Relaxed structures: I41/amd WB(001) on I4/mcm Fe2B(001)

5 cells of WB(001) on 2 of Fe2B(001), with [120] along [1-10]; the film is strained by +2.9% and +2.9% in the plane and −1.9% along its normal. The learned potential PET-MAD placed the film on the substrate, for up to three pairs of terminations. DFT then relaxed up to 6 Å on each side of the interface, with the rest of the substrate held and the rest of the film rigid, and the same atoms of each slab alone.

The interface (54 B, 48 Fe and 30 W atoms), relaxed in r2SCAN+rVV10:
132
Lattice="5.0809 5.0809 0 -5.0809 5.0809 0 0 0 38.4" pbc="T T F"
B 0 0 6.983
B 0 5.081 6.983
Fe 0.849 1.692 8.04
Fe -0.849 3.389 8.04
Fe -3.389 4.232 8.04
Fe 1.692 4.232 8.04
Fe -1.692 5.93 8.04
Fe 3.389 5.93 8.04
Fe 0.849 6.773 8.04
Fe -0.849 8.47 8.04
B 0 0 9.096
B -2.54 2.54 9.096
B 2.54 2.541 9.096
B 0 5.081 9.096
Fe -0.849 1.692 10.153
Fe 0.849 3.389 10.153
Fe -1.692 4.232 10.153
Fe 3.389 4.232 10.153
Fe -3.389 5.93 10.153
Fe 1.692 5.93 10.153
Fe -0.849 6.773 10.153
Fe 0.849 8.47 10.153
B 0 0 11.209
B -2.54 2.54 11.209
B 2.54 2.541 11.209
B 0 5.081 11.209
Fe 0.849 1.692 12.265
Fe -0.849 3.389 12.265
Fe -3.389 4.232 12.265
Fe 1.692 4.232 12.265
Fe -1.692 5.93 12.265
Fe 3.389 5.93 12.265
Fe 0.849 6.773 12.265
Fe -0.849 8.47 12.265
B 0 0 13.322
B -2.54 2.54 13.322
B 2.54 2.541 13.322
B 0 5.081 13.322
Fe -0.836 1.692 14.38
Fe 0.838 3.393 14.385
Fe -1.69 4.246 14.381
Fe 3.393 4.241 14.382
Fe -3.391 5.921 14.382
Fe 1.692 5.916 14.38
Fe -0.836 6.77 14.385
Fe 0.838 8.47 14.38
B -2.539 2.541 15.391
B 2.542 2.541 15.398
B 0.001 0.001 15.468
B 0.001 5.082 15.485
Fe 0.859 1.715 16.501
Fe -0.867 3.369 16.5
Fe -3.365 4.223 16.494
Fe 1.716 4.213 16.504
Fe 3.368 5.941 16.494
Fe -1.712 5.95 16.505
Fe 0.871 6.794 16.5
Fe -0.855 8.448 16.501
B -5.079 5.082 17.414
B 0.002 5.082 17.441
B -2.538 2.542 17.588
B -2.538 7.623 17.594
Fe -0.791 1.612 18.638
Fe 0.789 3.469 18.641
Fe -1.609 4.295 18.644
Fe 3.467 4.291 18.635
Fe -3.462 5.874 18.635
Fe 1.615 5.87 18.644
Fe -0.783 6.695 18.64
Fe 0.797 8.553 18.638
B -2.537 2.542 19.397
B -2.537 7.623 19.399
B -5.077 5.083 20.153
B -1.014 3.047 20.289
B 2.038 4.066 20.289
B -2.031 6.099 20.289
B 1.022 7.118 20.289
W 0.957 2 20.919
W -3.075 4.124 20.919
W 0.004 5.083 20.859
W 3.082 6.042 20.919
W -0.95 8.165 20.918
W -1.03 3.057 22.656
W 2.038 4.054 22.656
W -5.077 5.083 22.67
W -2.03 6.111 22.656
W 1.037 7.109 22.656
B 1.013 2.038 23.31
B -3.045 4.075 23.314
B 0.004 5.083 23.283
B 3.052 6.091 23.314
B -1.005 8.128 23.31
B -2.536 2.542 24.381
B 0.505 3.56 24.372
B 3.557 4.575 24.383
B -3.549 5.591 24.383
B -0.497 6.606 24.372
W -0.507 1.527 25.037
W -1.514 4.58 25.034
W 1.522 5.586 25.034
W -2.537 7.624 25.039
W 0.514 8.639 25.037
W -2.536 2.542 26.785
W 0.512 3.559 26.785
W 3.561 4.575 26.785
W -3.553 5.591 26.785
W -0.504 6.607 26.785
B -0.503 1.526 27.451
B -1.52 4.574 27.451
B 1.529 5.591 27.451
B -2.536 7.623 27.451
B 0.513 8.639 27.451
B 1.021 2.034 28.545
B -3.044 4.066 28.545
B 0.004 5.082 28.545
B 3.053 6.098 28.545
B -1.012 8.131 28.545
W -1.011 3.052 29.147
W 2.038 4.069 29.147
W -5.076 5.085 29.147
W -2.027 6.101 29.147
W 1.021 7.117 29.147
W 1.018 2.031 30.942
W -3.047 4.063 30.942
W 0.002 5.079 30.942
W 3.05 6.096 30.942
W -1.014 8.128 30.942
B -1.014 3.049 31.405
B 2.034 4.065 31.405
B -5.079 5.081 31.405
B -2.03 6.097 31.405
B 1.018 7.114 31.405

The strained slab of I41/amd WB(001) alone (30 B and 30 W atoms), relaxed in r2SCAN+rVV10:
60
Lattice="5.0809 5.0809 0 -5.0809 5.0809 0 0 0 24" pbc="T T F"
B 0 0.002 6.531
B -1.016 3.05 6.531
B 2.032 4.067 6.531
B -2.033 6.099 6.531
B 1.016 7.115 6.531
W 1.016 2.034 6.961
W -3.049 4.067 6.961
W 0 5.083 6.961
W 3.048 6.099 6.961
W -1.016 8.131 6.961
W 0 0.002 8.773
W -1.016 3.05 8.773
W 2.032 4.067 8.773
W -2.032 6.099 8.773
W 1.016 7.115 8.773
B 1.016 2.034 9.377
B -3.049 4.066 9.377
B 0 5.083 9.377
B 3.048 6.099 9.377
B -1.016 8.131 9.377
B -2.541 2.542 10.474
B 0.508 3.558 10.474
B 3.556 4.574 10.474
B -3.557 5.591 10.474
B -0.508 6.607 10.474
W -0.508 1.526 11.131
W 2.54 2.542 11.13
W -1.524 4.575 11.131
W 1.524 5.591 11.131
W 0.508 8.639 11.131
W -2.541 2.542 12.871
W 0.508 3.558 12.871
W 3.556 4.575 12.871
W -3.557 5.591 12.871
W -0.508 6.607 12.871
B -0.508 1.526 13.537
B 2.541 2.542 13.537
B -1.524 4.574 13.537
B 1.525 5.59 13.537
B 0.508 8.639 13.537
B 1.016 2.033 14.631
B -3.048 4.066 14.631
B 0 5.082 14.631
B 3.049 6.098 14.631
B -1.016 8.13 14.631
W 0.001 0.004 15.233
W -1.015 3.052 15.233
W 2.033 4.068 15.233
W -2.031 6.101 15.233
W 1.017 7.117 15.233
W 1.014 2.031 17.027
W -3.051 4.063 17.027
W -0.003 5.079 17.027
W 3.046 6.095 17.027
W -1.019 8.128 17.027
B -1.019 3.049 17.491
B 2.03 4.065 17.491
B 5.079 5.081 17.491
B -2.035 6.097 17.491
B 1.014 7.113 17.491

The interface (54 B, 48 Fe and 30 W atoms), relaxed in r2SCAN+rVV10:
132
Lattice="5.0809 5.0809 0 -5.0809 5.0809 0 0 0 38.4" pbc="T T F"
B 0 0 7.051
B -2.54 2.54 7.051
B 2.54 2.54 7.051
B 0 5.081 7.051
Fe 0.849 1.692 8.108
Fe -0.849 3.389 8.108
Fe -3.389 4.232 8.108
Fe 1.692 4.232 8.108
Fe -1.692 5.93 8.108
Fe 3.389 5.93 8.108
Fe 0.849 6.773 8.108
Fe -0.849 8.47 8.108
B 0 0 9.164
B -2.54 2.54 9.164
B 2.54 2.541 9.164
B 0 5.081 9.164
Fe -0.849 1.692 10.22
Fe 0.849 3.389 10.22
Fe -1.692 4.232 10.22
Fe 3.389 4.232 10.22
Fe -3.389 5.93 10.22
Fe 1.692 5.93 10.22
Fe -0.849 6.773 10.22
Fe 0.849 8.47 10.22
B 0 0 11.277
B -2.54 2.54 11.277
B 2.54 2.541 11.277
B 0 5.081 11.277
Fe 0.849 1.692 12.333
Fe -0.849 3.389 12.333
Fe -3.389 4.232 12.333
Fe 1.692 4.232 12.333
Fe -1.692 5.93 12.333
Fe 3.389 5.93 12.333
Fe 0.849 6.773 12.333
Fe -0.849 8.47 12.333
B 0 0 13.39
B -2.54 2.54 13.39
B 2.54 2.541 13.39
B 0 5.081 13.39
Fe 0.839 3.378 14.44
Fe 3.381 4.239 14.441
Fe -3.381 5.922 14.441
Fe -0.84 6.784 14.44
Fe -0.852 1.691 14.453
Fe -1.695 4.231 14.451
Fe 1.694 5.931 14.451
Fe 0.852 8.471 14.453
B 0 0 15.521
B -2.541 2.54 15.534
B 2.54 2.54 15.51
B 0 5.081 15.513
Fe 0.844 1.694 16.542
Fe 1.695 4.234 16.536
Fe -1.695 5.927 16.536
Fe -0.845 8.467 16.542
Fe -0.834 3.389 16.566
Fe -3.39 4.247 16.575
Fe 3.389 5.914 16.575
Fe 0.834 6.772 16.566
B -2.541 2.54 17.525
B 2.54 2.54 17.54
B 0 0 17.629
B 0 5.08 17.613
Fe -0.882 1.725 18.663
Fe 0.9 3.384 18.66
Fe -1.726 4.201 18.659
Fe 3.376 4.175 18.662
Fe -3.377 5.987 18.662
Fe 1.726 5.96 18.658
Fe -0.9 6.778 18.66
Fe 0.882 8.436 18.663
B -2.541 2.54 20.101
B 0.51 1.543 20.293
B 1.55 4.569 20.29
B -1.55 5.592 20.29
B -0.509 8.619 20.293
W 2.541 2.54 20.807
W -0.519 3.55 20.85
W 0.519 6.612 20.85
W -3.557 4.568 20.85
W 3.557 5.594 20.85
W 0.494 1.529 22.614
W -2.54 2.54 22.591
W 1.512 4.581 22.611
W -1.512 5.58 22.611
W -0.494 8.633 22.614
B 2.541 2.54 23.224
B -0.509 3.56 23.258
B -3.557 4.579 23.255
B 3.558 5.583 23.255
B 0.509 6.602 23.258
B 0 0 24.328
B 1.017 3.046 24.323
B -2.033 4.063 24.323
B 2.033 6.099 24.323
B -1.017 7.116 24.323
W -1.022 2.034 24.986
W 3.044 4.061 24.983
W 0 5.081 24.988
W -3.044 6.101 24.983
W 1.022 8.128 24.986
W 0 0 26.731
W 1.016 3.049 26.731
W -2.032 4.065 26.731
W 2.033 6.097 26.731
W -1.016 7.113 26.731
B -1.016 2.033 27.396
B 3.048 4.066 27.396
B 0 5.082 27.396
B -3.049 6.098 27.396
B 1.016 8.13 27.396
B 2.54 2.541 28.49
B -0.509 3.557 28.49
B -3.557 4.573 28.49
B 3.556 5.59 28.49
B 0.507 6.606 28.49
W 0.51 1.526 29.093
W -2.538 2.542 29.093
W 1.526 4.574 29.093
W -1.522 5.59 29.093
W -0.506 8.639 29.093
W 2.537 2.538 30.887
W -0.511 3.554 30.887
W -3.56 4.571 30.887
W 3.553 5.587 30.887
W 0.505 6.603 30.887
B 0.507 1.522 31.35
B 1.523 4.571 31.35
B -1.526 5.587 31.35
B 2.539 7.62 31.35
B -0.51 8.636 31.35
